Relaxed structures from a DFT study of the etch step (*NH)2(*O)Si(OH) + HF(g) + HF(g) → (*NH)(*O)SiF(OH) + *NH2 + HF(g) (HF breaking the Si-N back bond, with a second HF as the proton's relay) on amorphous Si2N2O with 1.7 NH2, 3.4 OH and 3.4 NH per nm²

They can include metastable forms, forms that only their symmetry keeps from distorting, and reference structures, such as a clean host or a free molecule. Many lattices were held, and may come from another functional. Learned potentials proposed many of the starting structures, and made any amorphous part.

A slab (2 F, 26 H, 38 N, 18 O and 35 Si atoms), relaxed in r2SCAN+rVV10 with the first 43 atoms held:
119
Lattice="10.922 0 0 0.0679 10.7905 0 0 0 27.5" pbc="T T F"
H 0.708 9.594 6
H 10.115 7.177 6.79
N 0.896 10.101 6.853
H 7.609 5.787 6.981
H 4.85 7.588 7.139
H 3.106 3.447 7.18
H 0.412 4.178 7.151
H 6.426 8.573 7.28
H 3.903 5.499 7.486
H 7.761 3.693 7.649
O 9.733 1.228 7.785
H 4.053 0.94 7.923
N 7.094 8.241 7.956
Si 10.594 10.637 7.956
N 2.712 3.195 8.079
Si 4.576 6.609 8.206
Si 7.427 6.565 8.23
Si 10.137 7.73 8.165
N 9.49 9.339 8.226
N 7.232 0.273 8.261
Si 1.631 9.395 8.302
H 3.095 9.39 8.338
N 7.762 3.069 8.437
Si 1.142 3.917 8.402
H 6.286 0.528 8.525
Si 8.35 1.501 8.583
N 0.922 7.84 8.628
Si 3.59 1.934 8.909
Si 7.85 9.495 8.861
N 6.018 6.035 9.082
N 8.939 6.819 9.06
N 0.775 10.541 9.269
N 3.588 7.161 9.469
O 0.424 2.97 9.571
N 1.164 5.246 9.554
Si 1.85 6.815 9.665
O 4.874 2.335 9.835
O 2.588 1.441 10.069
Si 8.107 3.356 10.133
N 8.503 1.684 10.305
N 9.365 4.446 10.44
Si 9.002 6.091 10.548
Si 0.161 4.258 10.594
Si 1.456 0.443 10.604
N 7.632 9.655 10.602
Si 6.162 5.464 10.729
N 6.688 3.829 10.955
Si 7.748 0.538 11.244
Si 3.834 7.17 11.185
Si 5.562 2.57 11.291
O 10.333 6.577 11.333
N 2.1 7.247 11.35
O 2.45 10.04 11.268
N 7.52 6.312 11.385
O 4.794 5.884 11.497
N 0.411 1.051 11.862
N 6.256 1.112 11.965
N 0.133 9.105 12.036
O 4.397 8.367 12.125
Si 1.806 8.781 12.057
O 4.568 3.385 12.266
N 0.428 4.014 12.349
Si 7.938 9.213 12.316
N 8.784 10.727 12.512
Si 10.41 7.665 12.562
Si 10.449 10.612 12.645
Si 0.84 2.383 12.875
Si 7.987 6.43 13.032
N 8.813 7.925 12.964
N 2.456 2.19 13.311
N 6.623 9.322 13.413
Si 5.929 0.171 13.455
Si 3.691 3.316 13.593
Si 10.696 5.117 13.63
Si 4.005 8.964 13.649
N 8.966 5.158 13.734
N 0.332 6.77 13.747
N 2.324 8.675 13.699
N 4.318 10.665 13.738
O 3.139 4.746 14.136
O 10.716 10.475 14.241
O 0.054 2.141 14.324
N 6.879 6.465 14.305
Si 3.257 1.094 14.416
O 6.638 0.981 14.691
O 6.737 3.695 14.706
N 4.396 2.371 14.826
Si 1.384 7.728 14.78
Si 6.458 8.114 14.75
Si 7.655 5.019 14.961
N 4.779 8.207 14.952
Si 0.351 0.775 15.239
H 0.397 3.527 15.233
N 0.541 4.55 15.175
Si 6.031 2.354 15.328
H 4.264 7.469 15.421
N 2.038 0.612 15.51
Si 2.288 5.017 15.487
N 2.331 6.667 15.762
O 0.659 8.669 15.88
H 0.055 4.973 16
O 7.269 8.562 16.075
H 2.315 10.663 16.173
H 8.115 8.151 16.334
H 10.784 8.302 16.334
N 8.102 5.012 16.569
H 9.598 0.609 16.681
O 10.519 0.886 16.662
O 2.744 4.113 16.747
H 2.183 6.913 16.736
N 6.347 2.288 17.004
H 8.534 5.797 17.035
F 9.599 7.441 16.991
H 7.924 4.203 17.146
H 10.372 6.557 17.346
H 6.381 1.363 17.411
H 2.188 4.178 17.531
F 0.124 5.748 17.544
H 5.815 2.902 17.607

A slab (1 F, 25 H, 38 N, 18 O and 35 Si atoms), relaxed in r2SCAN+rVV10 with the first 43 atoms held:
117
Lattice="10.922 0 0 0.0679 10.7905 0 0 0 27.5" pbc="T T F"
H 0.708 9.594 6
H 10.115 7.177 6.79
N 0.896 10.101 6.853
H 7.609 5.787 6.981
H 4.85 7.588 7.139
H 3.106 3.447 7.18
H 0.412 4.178 7.151
H 6.426 8.573 7.28
H 3.903 5.499 7.486
H 7.761 3.693 7.649
O 9.733 1.228 7.785
H 4.053 0.94 7.923
N 7.094 8.241 7.956
Si 10.594 10.637 7.956
N 2.712 3.195 8.079
Si 4.576 6.609 8.206
Si 7.427 6.565 8.23
Si 10.137 7.73 8.165
N 9.49 9.339 8.226
N 7.232 0.273 8.261
Si 1.631 9.395 8.302
H 3.095 9.39 8.338
N 7.762 3.069 8.437
Si 1.142 3.917 8.402
H 6.286 0.528 8.525
Si 8.35 1.501 8.583
N 0.922 7.84 8.628
Si 3.59 1.934 8.909
Si 7.85 9.495 8.861
N 6.018 6.035 9.082
N 8.939 6.819 9.06
N 0.775 10.541 9.269
N 3.588 7.161 9.469
O 0.424 2.97 9.571
N 1.164 5.246 9.554
Si 1.85 6.815 9.665
O 4.874 2.335 9.835
O 2.588 1.441 10.069
Si 8.107 3.356 10.133
N 8.503 1.684 10.305
N 9.365 4.446 10.44
Si 9.002 6.091 10.548
Si 0.161 4.258 10.594
Si 1.464 0.429 10.613
N 7.653 9.671 10.612
Si 6.159 5.464 10.716
N 6.69 3.833 10.951
Si 3.837 7.161 11.187
Si 7.773 0.547 11.265
Si 5.571 2.573 11.284
N 7.502 6.342 11.344
O 10.333 6.603 11.306
O 2.446 10.01 11.275
N 2.104 7.234 11.352
O 4.79 5.871 11.489
N 0.447 1.016 11.908
N 6.282 1.131 11.987
O 4.414 8.344 12.148
Si 1.807 8.752 12.077
N 0.142 9.08 12.113
O 4.565 3.372 12.247
N 0.387 4.002 12.347
Si 7.962 9.223 12.313
N 8.81 10.732 12.538
Si 10.414 7.615 12.588
Si 10.472 10.591 12.704
Si 0.828 2.408 12.877
Si 7.948 6.445 12.984
N 8.809 7.921 12.965
N 2.446 2.272 13.327
N 6.634 9.351 13.406
Si 5.918 0.192 13.456
Si 3.702 3.377 13.584
N 8.896 5.164 13.635
Si 10.634 5.039 13.716
N 0.334 6.69 13.746
N 2.339 8.604 13.721
Si 4.001 8.975 13.65
N 4.295 10.688 13.691
O 3.365 4.86 14.145
N 6.811 6.476 14.242
O 0.016 2.115 14.292
O 10.703 10.432 14.34
Si 3.255 1.135 14.372
O 6.815 3.672 14.643
Si 6.464 8.121 14.694
O 6.58 0.973 14.755
N 4.391 2.397 14.815
Si 1.43 7.564 14.771
Si 7.648 5.056 14.887
N 4.808 8.308 14.99
Si 0.362 0.828 15.234
Si 6.02 2.414 15.308
N 0.1 4.535 15.297
N 2.052 0.599 15.465
H 0.322 3.592 15.548
H 4.31 7.635 15.559
H 10.857 8.986 15.567
Si 3.302 5.189 15.741
N 2.409 6.623 15.843
H 0.614 5.202 15.853
O 0.62 8.405 15.927
O 7.443 8.436 15.971
H 2.321 10.538 15.981
H 7.563 9.37 16.175
F 2.552 4.019 16.536
N 8.136 5.175 16.518
O 4.737 5.346 16.473
H 9.119 4.925 16.614
O 10.5 0.895 16.654
H 5.151 4.524 16.812
H 2.28 6.975 16.788
H 8.001 6.1 16.914
N 6.134 2.704 16.989
H 6.99 3.131 17.327
H 0.107 1.12 17.424
H 5.753 2.051 17.658
